Relaxed structures: Fm-3m Cu(110) on P21/m V2O5(001)

5 cells of Cu(110) on 2 of V2O5(001), with [001] along [010]; the film is strained by −0.6% and −1.0% in the plane and +0.8% along its normal. The learned potential PET-MAD placed the film on the substrate, for up to three pairs of terminations. DFT then relaxed up to 6 Å on each side of the interface, with the rest of the substrate held and the rest of the film rigid, and the same atoms of each slab alone.

The interface (Cu50O60V24), relaxed in r2SCAN+rVV10:
134
Lattice="3.549 0 0 0 12.4964 0 0 0 48" pbc="T T F"
O 2.665 1.88 7.306
O 2.665 8.128 7.306
O 2.66 5.883 8.688
O 2.66 12.131 8.688
V 2.663 1.484 8.81
V 2.663 7.732 8.81
O 0.885 1.509 9.422
O 0.885 7.757 9.422
O 2.659 3.382 9.552
O 2.659 9.631 9.552
V 2.659 4.907 10.108
V 2.659 11.155 10.108
O 0.885 5.209 10.569
O 0.885 11.458 10.569
O 2.659 0.82 11.05
O 2.659 7.068 11.05
V 0.884 1.134 11.496
V 0.884 7.382 11.496
O 0.885 2.663 12.025
O 0.885 8.911 12.025
O 2.659 4.529 12.197
O 2.659 10.777 12.197
V 0.884 4.567 12.801
V 0.884 10.815 12.801
O 0.887 0.152 12.927
O 0.887 6.4 12.927
O 2.662 1.953 14.298
O 0.887 4.147 14.308
O 2.662 8.201 14.298
O 0.887 10.395 14.308
O 2.662 5.948 15.679
O 2.662 12.196 15.679
V 2.662 1.554 15.823
V 2.662 7.802 15.823
O 0.887 1.559 16.423
O 0.887 7.807 16.423
O 2.662 3.425 16.577
O 2.662 9.673 16.577
V 2.662 4.974 17.108
V 2.662 11.222 17.108
O 0.887 5.287 17.579
O 0.887 11.535 17.579
O 2.662 0.85 18.023
O 2.662 7.098 18.023
V 0.887 1.163 18.494
V 0.887 7.411 18.494
O 0.887 2.712 19.025
O 0.887 8.96 19.025
O 2.662 4.577 19.179
O 2.662 10.826 19.179
V 0.887 4.583 19.779
V 0.887 10.831 19.779
O 0.887 0.189 19.923
O 0.887 6.437 19.923
O 2.662 1.99 21.294
O 0.887 4.184 21.304
O 2.662 8.238 21.294
O 0.887 10.432 21.304
O 2.661 12.233 22.635
V 2.661 1.653 22.807
O 2.661 5.998 22.783
V 2.661 7.911 22.828
O 0.886 1.571 23.355
O 0.886 7.831 23.486
O 2.661 9.716 23.535
O 2.661 3.482 23.595
V 2.661 11.284 24.018
V 2.661 5.024 24.151
O 0.886 11.547 24.57
O 0.886 5.306 24.724
O 2.661 0.874 24.961
O 2.661 7.121 25.195
V 0.886 1.203 25.377
V 0.887 7.408 25.613
O 0.886 2.769 25.839
O 2.661 10.893 26.094
O 0.886 8.955 26.167
O 2.661 4.638 26.254
V 0.885 10.905 26.575
V 0.886 4.509 26.692
O 0.886 0.295 26.858
O 0.886 6.426 27.159
O 0.886 3.654 28.162
O 0.886 10.681 28.25
Cu 0.882 7.008 29.143
Cu 0.882 2.121 29.435
Cu 0.881 12.155 29.506
Cu 0.881 9.433 29.617
Cu 0.881 4.63 29.744
Cu 2.656 0.854 30.712
Cu 2.656 5.865 30.744
Cu 2.656 8.261 30.683
Cu 2.656 10.819 30.809
Cu 2.656 3.328 30.855
Cu 0.881 7.083 31.912
Cu 0.881 2.069 31.999
Cu 0.881 9.557 32.038
Cu 0.881 12.084 32.005
Cu 0.881 4.6 32.105
Cu 2.656 0.829 33.29
Cu 2.656 3.323 33.327
Cu 2.656 5.852 33.292
Cu 2.656 8.317 33.266
Cu 2.656 10.828 33.297
Cu 0.881 2.074 34.544
Cu 0.881 7.086 34.517
Cu 0.881 9.576 34.547
Cu 0.881 12.076 34.542
Cu 0.881 4.585 34.569
Cu 2.656 0.832 35.819
Cu 2.656 3.331 35.819
Cu 2.656 5.83 35.819
Cu 2.656 8.329 35.819
Cu 2.656 10.829 35.819
Cu 0.881 2.081 37.065
Cu 0.881 4.58 37.065
Cu 0.881 7.08 37.065
Cu 0.881 9.579 37.065
Cu 0.881 12.078 37.065
Cu 2.656 0.833 38.311
Cu 2.656 3.333 38.311
Cu 2.656 5.832 38.311
Cu 2.656 8.331 38.311
Cu 2.656 10.831 38.311
Cu 0.88 2.079 39.607
Cu 0.88 4.579 39.607
Cu 0.88 7.078 39.607
Cu 0.88 9.577 39.607
Cu 0.88 12.077 39.607
Cu 2.653 0.828 40.757
Cu 2.653 3.328 40.757
Cu 2.653 5.827 40.757
Cu 2.653 8.326 40.757
Cu 2.653 10.825 40.757

The strained slab of Fm-3m Cu(110) alone (Cu50), relaxed in r2SCAN+rVV10:
50
Lattice="3.549 0 0 0 12.4964 0 0 0 25.6" pbc="T T F"
Cu 0.881 2.086 7.169
Cu 0.881 4.586 7.169
Cu 0.881 7.085 7.169
Cu 0.881 9.584 7.169
Cu 0.881 12.084 7.17
Cu 2.655 0.837 8.318
Cu 2.655 3.336 8.318
Cu 2.655 5.836 8.319
Cu 2.655 8.335 8.318
Cu 2.655 10.834 8.319
Cu 0.881 2.087 9.638
Cu 0.881 4.587 9.639
Cu 0.881 7.086 9.638
Cu 0.881 9.585 9.638
Cu 0.881 12.085 9.639
Cu 2.655 0.838 10.888
Cu 2.655 3.337 10.888
Cu 2.655 5.837 10.888
Cu 2.655 8.336 10.888
Cu 2.655 10.835 10.888
Cu 0.881 2.088 12.159
Cu 0.881 4.587 12.159
Cu 0.881 7.087 12.159
Cu 0.881 9.586 12.159
Cu 0.881 12.085 12.159
Cu 2.655 0.838 13.428
Cu 2.655 3.337 13.428
Cu 2.655 5.837 13.428
Cu 2.655 8.336 13.428
Cu 2.655 10.835 13.428
Cu 0.881 2.088 14.674
Cu 0.881 4.587 14.674
Cu 0.881 7.086 14.674
Cu 0.881 9.586 14.674
Cu 0.881 12.085 14.674
Cu 2.655 0.84 15.919
Cu 2.655 3.34 15.919
Cu 2.655 5.839 15.919
Cu 2.655 8.338 15.919
Cu 2.655 10.837 15.919
Cu 0.879 2.086 17.216
Cu 0.879 4.585 17.216
Cu 0.879 7.085 17.216
Cu 0.879 9.584 17.216
Cu 0.879 12.083 17.216
Cu 2.653 0.835 18.366
Cu 2.653 3.334 18.366
Cu 2.653 5.834 18.366
Cu 2.653 8.333 18.366
Cu 2.653 10.832 18.366
